Relaxed surfaces of NbAlO3 (Pca21)

Miller indices refer to the conventional cell with roughly a = 5.9 Å, b = 7.3 Å, c = 5.1 Å. A slab's termination, or an adsorbate's site, needn't be the most stable one. Unless it was free, the lattice is the bulk crystal's, which may come from another functional.

A (010) slab (16 Al, 16 Nb and 48 O atoms), relaxed in r2SCAN:
80
Lattice="5.8534 0 0 0 10.2351 0 0 0 29.2452" pbc="T T F"
O 2.716 1.42 7.436
O 4.565 3.71 7.444
O 4.508 6.53 7.431
O 2.66 8.819 7.45
Al 2.266 0.015 8.227
Al 3.647 2.559 8.239
Al 4.975 5.133 8.228
Al 3.586 7.672 8.241
O 0.503 5.101 9.59
O 0.902 10.219 9.589
O 4.958 2.46 9.706
O 2.325 2.598 9.722
O 3.7 5.103 9.732
O 2.314 7.587 9.744
O 4.946 7.712 9.689
O 3.563 10.217 9.724
Nb 0.718 1.69 10.911
Nb 0.669 6.808 10.913
Nb 5.088 9.347 10.946
Nb 5.057 4.188 11.032
Nb 2.176 4.263 10.953
Nb 2.207 9.337 11.031
Nb 3.658 1.639 11.078
Nb 3.665 6.764 11.087
O 5.147 2.491 12.238
O 5.145 7.662 12.225
O 2.155 2.561 12.324
O 0.681 5.118 12.291
O 3.604 5.054 12.278
O 2.149 7.639 12.347
O 0.693 10.232 12.283
O 3.668 10.17 12.274
Al 0.597 5.11 14.035
Al 0.594 10.231 14.025
Al 2.202 2.552 14.07
Al 2.192 7.658 14.094
O 2.092 0.838 14.525
O 0.708 3.412 14.543
O 5.031 0.857 14.649
O 2.086 5.948 14.553
O 5.026 5.973 14.644
O 0.705 8.536 14.554
O 3.643 8.51 14.646
O 3.647 3.393 14.666
Al 3.537 5.106 15.126
Al 3.538 10.222 15.1
Al 5.146 2.551 15.172
Al 5.132 7.672 15.158
O 3.581 10.201 16.847
O 2.066 2.493 16.924
O 5.041 2.557 16.914
O 3.583 5.118 16.871
O 2.13 7.614 16.914
O 5.053 7.677 16.903
O 0.586 5.049 16.956
O 0.59 10.223 16.972
Nb 2.076 4.198 18.117
Nb 2.069 9.323 18.109
Nb 3.527 1.662 18.166
Nb 0.676 6.747 18.161
Nb 3.558 6.822 18.24
Nb 0.646 1.671 18.251
Nb 5.017 4.249 18.285
Nb 5.064 9.368 18.282
O 0.788 0.035 19.507
O 2.171 2.542 19.473
O 0.776 5.02 19.488
O 3.409 5.158 19.473
O 2.034 7.662 19.461
O 3.42 10.145 19.452
O 4.833 2.543 19.608
O 5.231 7.66 19.604
Al 3.468 2.574 20.97
Al 2.088 5.118 20.956
Al 0.759 7.692 20.966
Al 2.149 10.23 20.955
O 3.074 1.143 21.746
O 1.168 6.269 21.75
O 3.019 3.98 21.759
O 1.227 9.088 21.764

A (120) slab (16 Al, 16 Nb and 48 O atoms), relaxed in r2SCAN:
80
Lattice="5.1176 0 0 0 13.7908 0 0 0 27.1179" pbc="T T F"
O 0.092 13.198 7.036
O 2.556 0.876 7.448
O 1.579 6.331 7.73
Nb 3.509 13 7.828
Al 0.018 5.795 8.099
O 2.836 11.208 8.167
O 5.097 2.282 8.304
Nb 0.79 0.464 8.553
O 4.249 7.356 8.599
Al 2.526 7.097 8.898
O 2.539 3.569 9.049
Nb 3.355 1.678 9.297
O 1.726 8.694 9.319
Al 2.601 10.254 9.544
O 5.073 4.901 9.643
O 2.462 13.569 9.614
Al 0.034 8.341 9.751
Nb 0.833 2.968 10.057
O 4.296 9.852 10.111
O 5.069 1.016 10.467
O 2.523 6.198 10.452
Nb 3.39 4.216 10.81
O 1.718 11.102 10.913
O 2.525 2.273 11.23
O 0.005 7.427 11.265
Al 0.022 10.81 11.319
Nb 0.843 5.442 11.574
O 4.267 12.307 11.692
Al 0 0.058 11.901
O 5.101 3.593 11.864
O 2.542 8.594 12.15
Al 2.551 12.124 12.126
Nb 3.375 6.7 12.368
O 1.695 13.658 12.402
O 2.542 4.827 12.626
Al 2.554 1.407 12.734
O 5.109 9.901 12.815
O 4.253 1.05 13.115
Nb 0.851 7.957 13.181
O 5.089 5.983 13.517
O 2.53 11.154 13.601
Nb 3.41 9.181 13.937
O 1.695 2.297 14.003
O 2.55 7.236 14.303
Al 5.113 1.94 14.384
O 5.101 12.311 14.492
O 4.254 3.479 14.715
Nb 0.816 10.438 14.75
Al 5.109 5.014 14.992
O 5.1 8.543 14.968
Al 2.559 3.289 15.217
O 2.542 13.544 15.254
O 1.708 4.831 15.426
Nb 3.402 11.696 15.544
Al 2.581 6.327 15.799
O 5.084 1.074 15.888
O 2.564 9.71 15.853
O 4.276 6.036 16.205
Nb 0.832 12.922 16.308
O 2.51 2.33 16.651
O 5.082 10.939 16.666
O 1.737 7.285 17.007
Nb 3.392 0.379 17.061
Al 2.593 8.797 17.367
O 5.02 3.569 17.504
O 2.514 12.237 17.475
Al 0.043 6.884 17.574
Nb 0.796 1.669 17.821
O 4.285 8.444 17.799
O 5.098 13.569 18.069
Al 5.084 10.04 18.22
O 1.69 9.781 18.519
Nb 3.349 2.883 18.565
O 2.538 1.065 18.814
O 0.278 5.93 18.951
Al 2.577 11.343 19.019
Nb 0.95 4.138 19.29
O 4.138 10.807 19.388
O 5.115 2.47 19.669
O 2.651 3.939 20.082

A (012) slab (20 Al, 20 Nb and 60 O atoms), relaxed in r2SCAN with the first 40 atoms held:
100
Lattice="5.8534 0 0 0 15.4514 0 0 0 26.4868" pbc="T T F"
O 2.151 1.973 11.211
O 5.078 2.081 11.249
O 5.124 7.183 11.237
O 0.775 9.699 11.211
O 3.702 9.806 11.249
O 3.656 14.909 11.237
O 2.212 7.313 11.267
O 0.714 15.038 11.267
Nb 0.738 5.747 11.634
Nb 3.664 5.749 11.634
Nb 2.189 13.472 11.634
Nb 5.116 13.474 11.634
Al 0.655 1.224 11.854
Al 2.271 8.949 11.854
Al 3.582 2.264 12.219
Al 5.198 9.989 12.219
O 3.641 3.908 12.783
O 0.73 4.028 12.841
O 5.139 11.634 12.783
O 2.197 11.754 12.841
O 0.775 1.125 13.625
O 2.151 8.851 13.625
O 3.702 1.233 13.663
O 3.656 6.336 13.651
O 0.714 6.465 13.681
O 5.078 8.959 13.663
O 5.124 14.061 13.651
O 2.212 14.191 13.681
Nb 2.189 4.899 14.048
Nb 5.116 4.901 14.049
Nb 0.738 12.625 14.048
Nb 3.664 12.627 14.049
Al 2.271 0.376 14.268
Al 0.655 8.102 14.268
Al 5.198 1.416 14.633
Al 3.582 9.142 14.633
O 5.139 3.061 15.198
O 3.641 10.786 15.198
O 2.197 3.181 15.255
O 0.73 10.906 15.255
O 0.939 5.535 8.209
O 3.522 5.515 8.234
O 5.258 13.241 8.234
O 1.987 13.26 8.209
Al 2.2 4.278 8.658
Al 0.727 12.003 8.658
O 2.232 0.284 8.808
O 0.695 8.01 8.808
O 5.03 0.288 8.917
O 0.945 2.902 8.94
O 3.541 2.959 8.945
O 3.75 8.014 8.917
O 1.982 10.628 8.94
O 5.239 10.685 8.945
Nb 5.113 6.53 9.213
Nb 2.265 6.753 9.226
Nb 3.667 14.255 9.213
Nb 0.662 14.479 9.226
Al 2.292 1.849 9.439
Al 0.635 9.575 9.439
Al 5.173 3.07 9.679
Al 3.607 10.796 9.679
O 5.138 4.74 10.393
O 2.207 4.927 10.391
O 3.642 12.466 10.393
O 0.719 12.653 10.391
O 2.164 0.304 15.955
O 5.142 0.357 15.965
O 0.763 8.03 15.955
O 3.638 8.083 15.965
O 2.207 5.529 16.22
O 0.719 13.255 16.22
O 5.124 5.391 16.321
O 3.656 13.117 16.321
Nb 0.765 3.931 16.485
Nb 3.642 3.939 16.471
Nb 2.161 11.657 16.485
Nb 5.139 11.665 16.471
Al 2.204 7.304 17.033
Al 0.722 15.03 17.033
Al 3.638 0.326 17.07
Al 5.142 8.052 17.07
O 0.783 2.073 17.622
O 3.632 2.065 17.568
O 2.143 9.799 17.622
O 5.148 9.791 17.568
O 0.563 7.129 18.126
O 3.838 7.139 18.124
O 2.364 14.855 18.126
O 4.942 14.865 18.124
Al 5.123 5.865 18.236
Al 3.657 13.591 18.236
O 0.564 4.516 18.599
O 3.838 4.499 18.583
O 2.363 12.241 18.599
O 4.942 12.224 18.583
Nb 5.152 2.898 18.771
Nb 2.184 3.06 18.762
Nb 3.628 10.624 18.771
Nb 0.743 10.786 18.762

A (021) slab (16 Al, 16 Nb and 48 O atoms), relaxed in r2SCAN with the first 30 atoms held:
80
Lattice="5.8534 0 0 0 12.5657 0 0 0 27.2622" pbc="T T F"
O 3.641 7.68 11.727
Al 5.198 4.578 11.802
O 0.73 7.745 11.843
Nb 0.738 9.845 11.848
Nb 3.664 9.846 11.849
O 2.151 2.837 12.296
Al 0.655 1.854 12.389
O 5.078 2.903 12.388
O 5.124 11.248 12.351
O 2.212 11.337 12.45
O 5.139 5.596 13.211
Al 3.582 2.493 13.287
O 2.197 5.661 13.328
Nb 2.189 7.761 13.332
Nb 5.116 7.762 13.334
O 0.775 0.753 13.78
O 3.656 9.164 13.835
O 3.702 0.819 13.873
O 0.714 9.252 13.935
Al 2.271 12.336 13.873
O 3.641 3.512 14.696
Al 5.198 0.409 14.771
O 0.73 3.577 14.812
Nb 0.738 5.677 14.816
Nb 3.664 5.678 14.818
O 5.124 7.08 15.32
O 2.151 11.234 15.264
O 2.212 7.168 15.419
Al 0.655 10.251 15.358
O 5.078 11.3 15.357
O 2.2 1.284 7.525
O 5.126 2.548 8.501
Al 5.15 8.921 8.565
Nb 0.822 1.392 8.818
Nb 3.616 1.385 8.893
O 3.654 11.935 8.874
O 0.732 11.972 8.91
O 2.222 6.786 9.411
O 5.172 7.143 9.504
O 2.188 2.797 9.571
Al 3.671 6.674 10.237
Al 0.804 6.724 10.295
O 5.127 9.787 10.266
O 2.197 9.836 10.405
Nb 2.207 11.922 10.373
Nb 5.094 11.942 10.365
Al 2.252 3.963 10.84
O 3.659 0.817 10.878
O 0.683 0.883 10.944
O 3.745 4.938 10.876
O 0.772 4.971 10.892
O 5.138 1.435 16.175
Al 3.59 10.856 16.223
O 2.19 1.498 16.301
Nb 2.172 3.587 16.32
Nb 5.138 3.59 16.3
Al 2.239 8.185 16.816
O 0.758 9.173 16.78
O 0.719 5.085 16.917
O 3.675 5.067 16.904
O 3.671 9.226 16.915
O 3.63 11.891 17.632
O 0.736 11.951 17.7
Nb 0.721 1.488 17.79
Nb 3.669 1.498 17.771
Al 5.186 8.88 17.896
O 5.118 2.861 18.238
O 2.22 7.088 18.188
O 5.146 7.14 18.317
O 2.199 2.917 18.441
Al 0.724 6.08 18.413
Al 3.714 6.073 18.397
O 5.233 9.977 19.186
Nb 5.145 11.995 19.174
Nb 2.154 12.066 19.153
O 3.662 0.728 19.73
Al 2.219 4.136 19.682
O 0.706 0.759 19.789
O 0.828 5.072 19.769
O 3.616 5.063 19.753

A (021) slab (16 Al, 16 Nb and 48 O atoms), relaxed in r2SCAN with the first 30 atoms held:
80
Lattice="5.8534 0 0 0 12.5657 0 0 0 27.2622" pbc="T T F"
O 3.641 7.68 11.727
Al 5.198 4.578 11.802
O 0.73 7.745 11.843
Nb 0.738 9.845 11.848
Nb 3.664 9.846 11.849
O 2.151 2.837 12.296
Al 0.655 1.854 12.389
O 5.078 2.903 12.388
O 5.124 11.248 12.351
O 2.212 11.337 12.45
O 5.139 5.596 13.211
Al 3.582 2.493 13.287
O 2.197 5.661 13.328
Nb 2.189 7.761 13.332
Nb 5.116 7.762 13.334
O 0.775 0.753 13.78
O 3.656 9.164 13.835
O 3.702 0.819 13.873
O 0.714 9.252 13.935
Al 2.271 12.336 13.873
O 3.641 3.512 14.696
Al 5.198 0.409 14.771
O 0.73 3.577 14.812
Nb 0.738 5.677 14.816
Nb 3.664 5.678 14.818
O 5.124 7.08 15.32
O 2.151 11.234 15.264
O 2.212 7.168 15.419
Al 0.655 10.251 15.358
O 5.078 11.3 15.357
O 2.199 1.28 7.524
O 5.126 2.547 8.497
Al 5.15 8.917 8.564
Nb 0.823 1.392 8.816
Nb 3.616 1.385 8.894
O 3.654 11.936 8.874
O 0.731 11.972 8.909
O 2.222 6.787 9.412
O 5.172 7.143 9.504
O 2.187 2.797 9.569
Al 3.671 6.674 10.238
Al 0.804 6.725 10.296
O 5.127 9.788 10.266
O 2.197 9.838 10.404
Nb 2.207 11.922 10.373
Nb 5.094 11.941 10.365
Al 2.252 3.963 10.841
O 3.659 0.817 10.876
O 0.683 0.884 10.942
O 3.745 4.937 10.875
O 0.771 4.971 10.891
O 5.143 1.439 16.173
Al 3.59 10.853 16.218
O 2.211 1.5 16.302
Nb 2.179 3.587 16.32
Nb 5.14 3.592 16.3
Al 2.22 8.182 16.82
O 0.741 9.18 16.797
O 0.721 5.086 16.916
O 3.676 5.069 16.903
O 3.654 9.219 16.905
O 3.644 11.889 17.618
O 0.743 11.955 17.683
Nb 0.73 1.5 17.78
Nb 3.688 1.492 17.787
Al 5.155 8.874 17.901
O 5.126 2.869 18.237
O 2.211 7.085 18.191
O 5.14 7.134 18.319
O 2.213 2.921 18.436
Al 0.719 6.072 18.419
Al 3.706 6.069 18.402
Nb 2.153 12.095 19.14
O 5.12 9.959 19.21
Nb 5.205 11.96 19.183
Al 2.221 4.124 19.695
O 3.675 0.733 19.769
O 0.715 0.804 19.77
O 0.829 5.062 19.772
O 3.614 5.061 19.758
